Relaxed structures: Zr on InAlP2(110)

The contact is strained to fit the semiconductor's face, in one or more orientations, and the learned potential PET-MAD chose the terminations. DFT then relaxed each cell, with the semiconductor's middle held.

A periodic cell with two interfaces (Al24In28P58Zr59), relaxed in r2SCAN:
169
Lattice="8.0236 5.692 0 -8.0236 5.692 0 2.4737 -0.6328 41.7766" pbc="T T T"
In -2.006 2.846 0
In 2.006 2.846 0
P -4.012 4.398 0
P 0 4.398 0
P 4.012 4.398 0
In -2.006 8.538 0
In 2.006 8.538 0
P 0 10.09 0
Al -4.012 5.692 2.006
Al 0 5.692 2.006
Al 4.012 5.692 2.006
Al 8.024 5.692 2.006
P -6.018 6.986 2.006
P -2.006 6.986 2.006
P 2.006 6.986 2.006
P 6.018 6.986 2.006
In -2.006 2.846 4.012
In 2.006 2.846 4.012
P -4.012 4.398 4.012
P 0 4.398 4.012
P 4.012 4.398 4.012
In -2.006 8.538 4.012
In 2.006 8.538 4.012
P 0 10.09 4.012
P 2.006 1.294 6.018
Al -4.012 5.692 6.018
Al 0 5.692 6.018
Al 4.012 5.692 6.018
Al 8.024 5.692 6.018
P -2.006 6.986 6.018
P 2.006 6.986 6.018
P 6.018 6.986 6.018
P 4.041 4.283 7.87
In 1.965 2.861 8.031
P -0.07 4.362 8
In -1.962 8.529 7.988
P 0.026 10.074 8.001
In -2.042 2.774 8.128
P -4.018 4.399 8.058
In 2.041 8.496 8.112
Al 4.148 5.378 9.918
Al 8.051 5.806 9.903
P 2.083 6.652 9.918
Al -0.086 5.649 9.996
Al -4.089 5.795 10.001
P 1.965 1.462 10.145
P -2.057 7.09 10.068
P 5.944 6.97 10.272
In 1.177 9.756 11.776
P -0.427 4.356 12.034
In 4.441 3.672 12.12
P -4.21 4.575 12.083
In 2.805 6.685 12.319
Zr 1.316 2.592 12.494
Zr -2.073 6.385 12.551
Zr -2.439 2.778 12.674
In 7.004 5.795 12.805
P 0.245 7.584 12.974
Zr 0.4 5.234 14.475
Zr 4.432 5.749 14.558
Zr -4.34 5.209 14.667
Zr -1.122 8.97 14.682
Zr 3.893 2.549 14.793
Zr 1.984 8.063 14.857
P 1.345 2.697 15.006
P 4.647 8.453 15.197
Zr -0.89 1.538 15.343
P -1.974 6.421 15.259
P 1.182 10.554 15.346
P 2.357 5.778 16.249
Zr -2.041 4.248 16.963
Zr 2.016 1.063 17.138
Zr 0.161 6.935 17.214
Zr 4.405 4.322 17.267
Zr 7.523 4.512 17.286
Zr 1 3.817 17.351
Zr 4.195 7.216 17.519
Zr 2.705 9.677 17.495
Zr -2.857 7.196 17.645
Zr -0.997 1.599 18.373
Zr 2.23 5.611 19.543
Zr -0.978 5.442 19.648
Zr -4.257 5.432 19.888
Zr 8.798 5.549 19.857
Zr 3.472 2.774 20.022
Zr 5.282 5.347 19.988
Zr -1.021 8.495 19.964
Zr -2.827 2.881 20.221
Zr 2.097 8.489 20.293
Zr 0.608 3.007 20.438
Zr -2.621 6.767 22.117
Zr 0.439 6.65 22.218
Zr 6.981 6.729 22.227
Zr 2.159 1.032 22.349
Zr 3.857 6.727 22.354
Zr 0.44 9.697 22.6
Zr 5.325 4.033 22.8
Zr 2.19 4.191 22.789
Zr -4.298 4.136 22.867
Zr -1.17 4.172 22.866
Zr 3.767 2.221 24.628
Zr 2.146 7.726 24.634
Zr 0.539 2.255 24.716
Zr -1.121 7.804 24.738
Zr 5.45 7.907 24.819
Zr -6.183 5.144 25.17
Zr 6.974 5.242 25.184
Zr 3.776 5.148 25.494
Zr 0.455 5.202 25.497
Zr -3.185 5.299 25.679
P 2.077 6.385 27.148
P -1.33 6.326 27.16
Zr 3.711 8.415 27.231
Zr 0.682 8.624 27.163
Zr 2.344 2.062 27.27
Zr 5.632 3.131 27.549
Zr -1.03 3.27 27.542
P -5.352 5.114 27.626
In 5.729 6.212 27.639
Zr 8.403 5.775 28.781
Zr 3.293 5.048 29.009
Zr -3.285 5.831 29.042
Zr 0.269 6.295 29.244
P 3.932 2.575 29.301
P -0.427 8.984 29.509
Al 4.998 7.917 29.687
In 1.159 3.047 29.838
In 2.328 8.943 29.872
P -1.41 4.081 29.987
P 4.443 6.352 31.429
P 0.684 0.907 31.471
In 6.631 4.918 31.464
Al 2.25 5.064 31.75
P -3.475 6.312 31.717
Al -5.486 5.108 31.814
P 0.39 6.451 31.888
Al -1.516 5.105 32.089
In 0.507 2.195 33.72
In 4.476 2.203 33.688
P 2.495 3.783 33.747
In 4.418 7.801 33.662
P 6.474 3.775 33.767
In 0.468 7.989 33.83
P 2.491 9.468 33.785
P -1.566 3.614 33.877
P 0.468 0.661 35.759
Al -5.55 5.059 35.759
Al -1.538 5.059 35.759
Al 2.474 5.059 35.759
Al 6.485 5.059 35.759
P -3.544 6.353 35.759
P 0.468 6.353 35.759
P 4.48 6.353 35.759
In 0.468 2.213 37.765
In 4.48 2.213 37.765
P -1.538 3.765 37.765
P 2.474 3.765 37.765
P 6.485 3.765 37.765
In 0.468 7.905 37.765
In 4.48 7.905 37.765
P 2.474 9.457 37.765
Al -5.55 5.059 39.771
Al -1.538 5.059 39.771
Al 2.474 5.059 39.771
Al 6.485 5.059 39.771
P -3.544 6.353 39.771
P 0.468 6.353 39.771
P 4.48 6.353 39.771
P 8.491 6.353 39.771

A periodic cell with two interfaces (Al30In33P66Zr72), relaxed in r2SCAN:
201
Lattice="-8.0236 5.692 0 -4.0118 -11.384 0 2.5433 0.7612 40.2232" pbc="T T T"
In -6.018 -8.538 0
P -8.024 -6.986 0
P -4.012 -6.986 0
In -10.03 -2.846 0
In -6.018 -2.846 0
In -2.006 -2.846 0
P -8.024 -1.294 0
P -4.012 -1.294 0
In -6.018 2.846 0
P -8.024 4.398 0
Al -8.024 -5.692 2.006
Al -4.012 -5.692 2.006
P -10.03 -4.398 2.006
P -6.018 -4.398 2.006
P -2.006 -4.398 2.006
Al -8.024 0 2.006
Al -4.012 0 2.006
Al 0 0 2.006
P -6.018 1.294 2.006
P -2.006 1.294 2.006
In -6.018 -8.538 4.012
P -8.024 -6.986 4.012
P -4.012 -6.986 4.012
In -10.03 -2.846 4.012
In -6.018 -2.846 4.012
In -2.006 -2.846 4.012
P -8.024 -1.294 4.012
P -4.012 -1.294 4.012
In -6.018 2.846 4.012
P -8.024 4.398 4.012
Al -8.024 -5.692 6.018
Al -4.012 -5.692 6.018
P -10.03 -4.398 6.018
P -6.018 -4.398 6.018
P -2.006 -4.398 6.018
Al -8.024 0 6.018
Al -4.012 0 6.018
Al 0 0 6.018
P -6.018 1.294 6.018
P -2.006 1.294 6.018
P -7.999 4.297 7.929
In -5.999 -8.54 8.046
P -8.055 -7.08 7.969
P -3.972 -7.025 7.975
In -2.018 -2.851 8.01
In -6.037 -2.749 7.982
P -3.988 -1.279 7.979
In -9.98 -2.852 8.06
P -8.05 -1.212 8.127
In -6.015 2.705 8.149
P -6.034 -4.452 9.827
Al -0.005 -0.041 9.84
Al -8.05 -5.724 9.895
Al -4 -5.658 9.888
P -10.046 -4.466 10.015
Al -3.841 -0.088 10.035
P -1.942 1.38 10.113
P -2.054 -4.261 10.157
P -5.961 1.097 10.213
Al -8.113 -0.062 10.298
In -2.888 -1.938 11.774
P -4.039 -6.659 12.1
In -5.644 -3.676 12.157
In 0.045 -1.342 12.175
Zr -5.29 -8.78 12.368
In -7.68 -6.716 12.416
P -8.506 -1.103 12.499
In -5.766 2.254 12.465
In -10.319 -4.442 12.602
Zr -2.407 -4.791 12.777
Zr -2.475 -7.597 14.21
Zr -5.276 -5.842 14.331
Zr -7.816 -3.556 14.269
Zr -7.657 0.46 14.426
Zr -4.275 -2.517 14.452
Zr -1.236 -2.494 14.605
Zr -3.431 2.419 14.6
Zr -0.451 0.625 14.659
Zr -6.268 4.07 14.703
P -4.975 -8.302 15.161
P -7.862 -6.335 15.21
P -2.951 -0.264 15.158
P -6.5 -1.674 15.383
Zr -2.625 -4.924 16.034
Zr -5.143 0.005 16.787
Zr -8.879 -4.772 17.039
Zr -5.557 -3.411 17.07
Zr -8.402 -1.427 17.08
Zr -7.803 1.955 17.055
Zr -3.281 -8.429 17.191
Zr -6.079 -6.73 17.152
Zr -2.072 1.349 17.238
Zr -2.592 -1.898 17.3
Zr 0.378 -0.593 17.323
Zr -4.854 3.365 17.262
Zr -4.74 -5.069 19.5
Zr -1.758 -3.843 19.486
Zr -2.53 -10.246 19.595
Zr -7.509 -3.239 19.554
Zr -4.58 -1.78 19.607
Zr -7.096 0.092 19.599
Zr -4.193 1.44 19.551
Zr -5.178 -8.352 19.689
Zr -2.157 -7.066 19.717
Zr -6.85 3.322 19.705
Zr -7.924 -6.476 19.785
Zr -1.493 -0.371 19.91
Zr -2.945 -5.291 21.981
Zr -5.814 -6.597 22.142
Zr -8.6 -4.506 22.112
Zr -2.681 -2.111 22.143
Zr 0.774 -0.582 22.115
Zr -5.617 -3.377 22.178
Zr -5.128 -0.095 22.184
Zr -2.406 1.694 22.156
Zr -7.914 1.905 22.217
Zr -3.46 -8.698 22.292
Zr -8.155 -1.416 22.252
Zr -5.049 3.046 22.294
Zr -1.345 -0.086 24.101
Zr -7.915 -6.542 24.471
Zr -1.831 -3.947 24.479
Zr -2.395 -10.331 24.603
Zr -2.225 -7.174 24.593
Zr -4.866 -5.284 24.668
Zr -4.569 -2.009 24.785
Zr -7.061 0.229 24.759
Zr -7.461 -3.355 24.872
Zr -4.164 1.211 24.878
Zr -7.003 3.559 25.14
Zr -5.349 -8.444 25.165
Zr -2.06 -1.57 26.357
P -0.052 0.198 26.444
P -9.279 -3.27 26.642
P -3.752 -6.805 26.682
P -0.455 -3.828 26.701
P -3.937 3.254 26.67
P -5.697 -3.634 26.795
Zr -3.229 -4.233 27.238
Zr -5.378 5.472 27.197
Zr -1.031 -6.436 27.287
Zr -6.168 -6.22 27.504
Zr -2.36 1.257 27.566
Zr -6.027 1.526 27.593
Zr -4.766 -1.322 27.943
Zr -3.334 -9.15 28.163
Zr 0.118 -1.448 28.51
Zr -7.592 -3.398 28.685
P -2.368 -2.341 28.858
P -7.17 -0.815 29.02
Al -3.264 -6.425 29.108
P -3.975 0.822 29.388
Zr -4.569 3.471 29.447
In -5.58 -8.056 29.788
Zr -1.078 -4.559 29.764
Al -9.92 -5.137 29.992
In -4.588 -4.048 30.076
Al -0.925 0.69 30.228
P -6.914 2.491 30.16
Al -7.046 -5.476 30.475
Al -5.892 0.417 30.607
In -7.669 -2.446 31.824
In -3.4 -7.809 32.043
P -1.435 -6.112 32.031
In -3.55 -2.215 32.048
P -5.405 5.214 32.11
P -5.498 -6.132 32.228
P -1.555 -0.499 32.194
In -3.377 3.405 32.156
In 0.528 -1.923 32.367
P -5.65 -0.809 32.499
P -3.474 -9.329 34.205
Al -9.492 -4.931 34.205
Al -5.48 -4.931 34.205
Al -1.469 -4.931 34.205
P -7.486 -3.637 34.205
P -3.474 -3.637 34.205
P 0.537 -3.637 34.205
Al -5.48 0.761 34.205
Al -1.469 0.761 34.205
P -3.474 2.055 34.205
In -3.474 -7.777 36.211
P -5.48 -6.225 36.211
P -1.469 -6.225 36.211
In -7.486 -2.085 36.211
In -3.474 -2.085 36.211
In 0.537 -2.085 36.211
P -5.48 -0.533 36.211
P -1.469 -0.533 36.211
In -3.474 3.607 36.211
P -5.48 5.159 36.211
Al -9.492 -4.931 38.217
Al -5.48 -4.931 38.217
Al -1.469 -4.931 38.217
P -7.486 -3.637 38.217
P -3.474 -3.637 38.217
P 0.537 -3.637 38.217
Al -5.48 0.761 38.217
Al -1.469 0.761 38.217
P -3.474 2.055 38.217
P 0.537 2.055 38.217

A periodic cell with two interfaces (Al24In24P51Zr62), relaxed in r2SCAN:
161
Lattice="0 5.692 0 -16.0472 0 0 -4.1672 -2.3495 39.515" pbc="T T T"
In -14.041 2.846 0
In -10.03 2.846 0
In -6.018 2.846 0
In -2.006 2.846 0
P -12.035 4.398 0
P -8.024 4.398 0
P -4.012 4.398 0
P 0 4.398 0
Al -16.047 0 2.006
Al -12.035 0 2.006
Al -8.024 0 2.006
Al -4.012 0 2.006
P -14.041 1.294 2.006
P -10.029 1.294 2.006
P -6.018 1.294 2.006
P -2.006 1.294 2.006
In -14.041 2.846 4.012
In -10.029 2.846 4.012
In -6.018 2.846 4.012
In -2.006 2.846 4.012
P -16.047 4.398 4.012
P -12.035 4.398 4.012
P -8.024 4.398 4.012
P -4.012 4.398 4.012
Al -16.047 0 6.018
Al -12.035 0 6.018
Al -8.024 0 6.018
Al -4.012 0 6.018
P -14.041 1.294 6.018
P -10.03 1.294 6.018
P -6.018 1.294 6.018
P -2.006 1.294 6.018
P -15.934 4.234 7.774
In -6.027 2.782 8.032
P -8.057 4.431 7.991
In -13.841 2.795 8.097
In -10.116 2.819 8.053
In -1.765 2.565 8.167
P -4.161 4.521 8.178
P -11.965 4.683 8.182
Al -8.101 0.526 9.638
Al -15.91 4.844 10.027
Al -5.413 -0.424 10.216
Al -13.785 0.855 10.201
Zr -8.075 3.351 10.465
Zr -2.993 3.67 10.511
P -1.919 0.281 10.607
Zr -10.859 0.402 10.576
P -5.498 1.995 10.593
P -10.704 3.267 10.653
Zr -13.284 3.596 11.124
Zr -16.357 2.117 11.429
Zr -7.239 0.644 12.351
Zr -3.708 0.751 12.405
Zr -5.281 3.587 12.612
Zr -16.734 4.922 12.808
Zr -13.35 1.085 12.917
Zr -10.192 2.609 13.021
P -2.671 3.094 13.084
P -10.982 0.015 13.22
P -7.797 3.691 13.151
P -14.815 3.248 13.458
Zr -17.167 1.783 14.708
Zr -12.581 4.205 14.762
Zr -2.831 -0.881 15.144
Zr -9.203 -0.721 15.071
Zr -6.138 -0.67 15.14
Zr -4.33 1.961 15.19
Zr -7.652 2.093 15.288
Zr -14.198 1.552 15.48
Zr -11.194 1.494 15.578
Zr -15.576 4.482 15.749
Zr -10.739 3.926 17.558
Zr -2.848 0.854 17.721
Zr -9.103 0.828 17.828
Zr -6.095 0.985 17.822
Zr -15.853 1.103 17.761
Zr -17.639 3.661 17.836
Zr -7.693 3.776 17.841
Zr -4.574 3.941 17.763
Zr -12.76 0.476 17.912
Zr -13.733 3.355 17.873
Zr -15.631 -1.059 20.047
Zr -11.025 1.812 20.072
Zr -17.286 1.763 20.297
Zr -4.402 2.1 20.321
Zr -9.229 -1.168 20.516
Zr -12.314 -1.04 20.491
Zr -2.986 -0.827 20.548
Zr -14.05 1.574 20.494
Zr -7.712 1.972 20.459
Zr -6.149 -1.011 20.591
Zr -9.432 0.789 22.718
Zr -15.903 0.819 22.847
Zr -6.168 0.991 22.844
Zr -10.966 3.268 22.783
Zr -14.066 3.36 22.757
Zr -17.127 3.681 22.758
Zr -3.031 1.324 22.883
Zr -12.632 0.533 23.216
Zr -4.308 3.996 23.278
Zr -7.715 3.679 23.629
In -15.01 -0.869 25.077
P -5.933 -0.603 25.13
In -18.008 -0.277 25.056
In -10.275 -0.768 25.196
Zr -8.017 1.076 25.52
Zr -5.308 2.269 25.506
Zr -10.99 2.105 25.598
Zr -14.405 2.006 25.821
Zr -18.022 2.585 25.762
Zr -7.446 4.007 27.085
Zr -12.946 -1.025 27.195
Zr -4.077 -0.732 27.157
P -12.465 1.659 27.53
Zr -16.416 -0.414 27.576
P -3.787 2.019 27.626
P -16.333 2.226 27.65
P -9.338 2.309 27.786
Zr -10.089 -0.227 28.145
In -6.568 1.296 28.151
Zr -14.285 1.914 29.149
Al -11.428 3.16 29.229
P -5.987 -1.068 29.264
P -14.513 -0.964 29.338
P -18.352 -0.829 29.357
Al -4.026 3.245 29.604
Al -8.479 3.624 29.737
Al -16.557 3.435 29.768
In -10.163 0.257 31.179
In -6.232 0.494 31.415
P -12.148 2.111 31.371
In -14.02 0.347 31.544
In -18.215 0.513 31.506
P -8.255 2.06 31.525
P -16.141 1.993 31.552
P -4.184 2.015 31.575
P -18.209 -1.055 33.497
P -14.197 -1.055 33.497
P -10.185 -1.055 33.497
P -6.173 -1.055 33.497
Al -16.203 3.342 33.497
Al -12.191 3.342 33.497
Al -8.179 3.342 33.497
Al -4.167 3.342 33.497
In -18.209 0.496 35.503
In -14.197 0.496 35.503
In -10.185 0.496 35.503
In -6.173 0.496 35.503
P -16.203 2.048 35.503
P -12.191 2.048 35.503
P -8.179 2.048 35.503
P -4.167 2.048 35.503
P -18.209 -1.055 37.509
P -14.197 -1.055 37.509
P -10.185 -1.055 37.509
P -6.173 -1.055 37.509
Al -16.203 3.342 37.509
Al -12.191 3.342 37.509
Al -8.179 3.342 37.509
Al -4.167 3.342 37.509
